Relaxed structures from a DFT study of H2S adsorbed on InP(100)-(2×2), ending in P dimers with one H each

They can include metastable forms and reference structures, such as a clean host or a free molecule. Learned potentials proposed many of the starting structures, and made any amorphous part.

A slab (H10In32P40S), relaxed in r2SCAN+rVV10 with the first 36 atoms held:
83
Lattice="11.7716 0 0 0 11.7716 0 0 0 31" pbc="T T F"
H 9.888 3.954 5
H 4.827 4.875 5
H 4.002 9.84 5
H 10.713 10.761 5
P 0.841 0.858 5.992
P 7.988 2.084 5.992
P 6.727 6.744 5.992
P 2.102 7.97 5.992
P 9.548 3.659 6.342
P 5.167 5.169 6.342
P 3.662 9.545 6.342
P 11.052 11.055 6.342
In 8.865 0.208 7.516
In 11.735 2.735 7.516
In 6.096 2.969 7.502
In 8.619 5.86 7.502
In 2.979 6.093 7.516
In 5.849 8.621 7.516
In 0.21 8.854 7.502
In 2.733 11.746 7.502
P 4.414 1.472 8.81
P 10.3 7.357 8.81
P 1.472 4.414 8.851
P 7.357 10.3 8.851
P 7.357 4.414 9.139
P 1.472 10.3 9.139
P 10.3 1.472 9.177
P 4.414 7.357 9.177
In 0 0 10.48
In 5.886 0 10.48
In 2.943 2.943 10.48
In 8.829 2.943 10.48
In 0 5.886 10.48
In 5.886 5.886 10.48
In 2.943 8.829 10.48
In 8.829 8.829 10.48
P 4.465 4.346 11.944
P 10.246 4.487 11.944
P 10.356 10.228 11.947
P 4.361 10.369 11.95
P 1.544 1.416 11.957
P 7.287 1.524 11.956
P 7.427 7.307 11.955
P 1.401 7.412 11.96
In 0.009 2.965 13.243
In 8.82 11.749 13.244
In 2.94 5.871 13.251
In 5.889 8.843 13.254
In 2.969 0.005 13.594
In 5.858 2.94 13.584
In 8.853 5.896 13.586
In 11.744 8.822 13.596
P 10.301 1.471 14.609
P 4.437 7.334 14.63
P 1.467 4.42 14.659
P 7.356 10.3 14.662
P 7.357 4.416 15.113
P 1.473 10.297 15.138
P 4.413 1.478 15.181
P 10.295 7.358 15.187
In 11.703 0.255 16.337
In 8.895 2.706 16.322
In 3.018 8.566 16.33
In 2.685 3.013 16.372
In 0.249 5.821 16.381
In 5.84 6.11 16.382
In 8.573 8.898 16.384
In 6.134 11.711 16.372
P 11.045 3.656 17.529
P 3.662 5.171 17.535
P 5.155 9.552 17.526
P 9.551 11.066 17.53
P 7.996 0.866 17.875
P 0.832 2.091 17.886
P 2.108 6.741 17.889
P 6.712 7.991 17.899
H 10.7 3.969 18.865
H 3.986 4.843 18.873
H 4.804 9.869 18.86
H 9.893 10.759 18.869
S 7.591 4.673 19.172
H 7.473 3.37 19.496
H 6.566 5.046 19.954

A slab (H10In32P40S), relaxed in r2SCAN+rVV10 with the first 36 atoms held:
83
Lattice="11.7716 0 0 0 11.7716 0 0 0 31" pbc="T T F"
H 9.888 3.954 5
H 4.827 4.875 5
H 4.002 9.84 5
H 10.713 10.761 5
P 0.841 0.858 5.992
P 7.988 2.084 5.992
P 6.727 6.744 5.992
P 2.102 7.97 5.992
P 9.548 3.659 6.342
P 5.167 5.169 6.342
P 3.662 9.545 6.342
P 11.052 11.055 6.342
In 8.865 0.208 7.516
In 11.735 2.735 7.516
In 6.096 2.969 7.502
In 8.619 5.86 7.502
In 2.979 6.093 7.516
In 5.849 8.621 7.516
In 0.21 8.854 7.502
In 2.733 11.746 7.502
P 4.414 1.472 8.81
P 10.3 7.357 8.81
P 1.472 4.414 8.851
P 7.357 10.3 8.851
P 7.357 4.414 9.139
P 1.472 10.3 9.139
P 10.3 1.472 9.177
P 4.414 7.357 9.177
In 0 0 10.48
In 5.886 0 10.48
In 2.943 2.943 10.48
In 8.829 2.943 10.48
In 0 5.886 10.48
In 5.886 5.886 10.48
In 2.943 8.829 10.48
In 8.829 8.829 10.48
P 4.466 4.345 11.944
P 10.247 4.485 11.944
P 10.355 10.229 11.947
P 4.36 10.37 11.949
P 1.544 1.415 11.958
P 7.286 1.525 11.956
P 7.426 7.307 11.955
P 1.402 7.412 11.96
In 0.008 2.962 13.243
In 8.822 11.752 13.246
In 2.941 5.87 13.251
In 5.888 8.844 13.252
In 2.971 0.006 13.595
In 5.858 2.938 13.586
In 8.851 5.892 13.583
In 11.746 8.823 13.595
P 10.296 1.477 14.613
P 4.435 7.337 14.629
P 1.472 4.414 14.656
P 7.355 10.302 14.66
P 7.355 4.417 15.116
P 1.475 10.299 15.138
P 4.415 1.476 15.187
P 10.295 7.356 15.181
In 11.702 0.256 16.332
In 8.886 2.709 16.333
In 3.019 8.568 16.332
In 2.688 3.015 16.38
In 0.252 5.821 16.369
In 5.832 6.107 16.379
In 8.571 8.893 16.375
In 6.134 11.703 16.378
P 11.046 3.656 17.524
P 3.655 5.176 17.54
P 5.162 9.54 17.532
P 9.558 11.054 17.524
P 8.005 0.851 17.876
P 0.83 2.09 17.887
P 2.099 6.744 17.886
P 6.721 7.978 17.897
H 10.709 3.97 18.863
H 3.986 4.862 18.879
H 4.814 9.855 18.868
H 9.901 10.745 18.862
S 7.141 4.447 19.293
H 7.762 3.25 19.358
H 8.288 5.131 19.42

A slab (H10In32P40S), relaxed in r2SCAN+rVV10 with the first 36 atoms held:
83
Lattice="11.7716 0 0 0 11.7716 0 0 0 31" pbc="T T F"
H 9.888 3.954 5
H 4.827 4.875 5
H 4.002 9.84 5
H 10.713 10.761 5
P 0.841 0.858 5.992
P 7.988 2.084 5.992
P 6.727 6.744 5.992
P 2.102 7.97 5.992
P 9.548 3.659 6.342
P 5.167 5.169 6.342
P 3.662 9.545 6.342
P 11.052 11.055 6.342
In 8.865 0.208 7.516
In 11.735 2.735 7.516
In 6.096 2.969 7.502
In 8.619 5.86 7.502
In 2.979 6.093 7.516
In 5.849 8.621 7.516
In 0.21 8.854 7.502
In 2.733 11.746 7.502
P 4.414 1.472 8.81
P 10.3 7.357 8.81
P 1.472 4.414 8.851
P 7.357 10.3 8.851
P 7.357 4.414 9.139
P 1.472 10.3 9.139
P 10.3 1.472 9.177
P 4.414 7.357 9.177
In 0 0 10.48
In 5.886 0 10.48
In 2.943 2.943 10.48
In 8.829 2.943 10.48
In 0 5.886 10.48
In 5.886 5.886 10.48
In 2.943 8.829 10.48
In 8.829 8.829 10.48
P 4.467 4.344 11.944
P 10.247 4.485 11.944
P 10.355 10.229 11.948
P 4.36 10.37 11.949
P 1.544 1.416 11.958
P 7.286 1.524 11.956
P 7.426 7.306 11.955
P 1.401 7.412 11.959
In 0.007 2.962 13.244
In 2.94 5.87 13.25
In 8.822 11.753 13.247
In 5.889 8.845 13.251
In 2.971 0.007 13.596
In 5.859 2.937 13.586
In 8.852 5.892 13.584
In 11.746 8.823 13.594
P 10.293 1.48 14.616
P 4.432 7.34 14.626
P 1.472 4.414 14.657
P 7.355 10.302 14.66
P 7.355 4.416 15.116
P 1.474 10.3 15.138
P 4.415 1.476 15.187
P 10.296 7.356 15.181
In 11.701 0.257 16.332
In 8.885 2.711 16.34
In 3.018 8.569 16.332
In 2.689 3.015 16.38
In 0.252 5.821 16.37
In 5.83 6.11 16.372
In 8.572 8.892 16.374
In 6.134 11.703 16.379
P 11.046 3.656 17.526
P 3.657 5.177 17.539
P 5.162 9.54 17.532
P 9.558 11.053 17.524
P 8.005 0.85 17.88
P 0.83 2.09 17.887
P 2.101 6.744 17.886
P 6.721 7.977 17.895
H 10.71 3.972 18.865
H 3.989 4.863 18.878
H 4.815 9.854 18.868
H 9.902 10.743 18.861
S 7.153 4.45 19.291
H 7.823 3.286 19.421
H 8.247 5.197 19.512
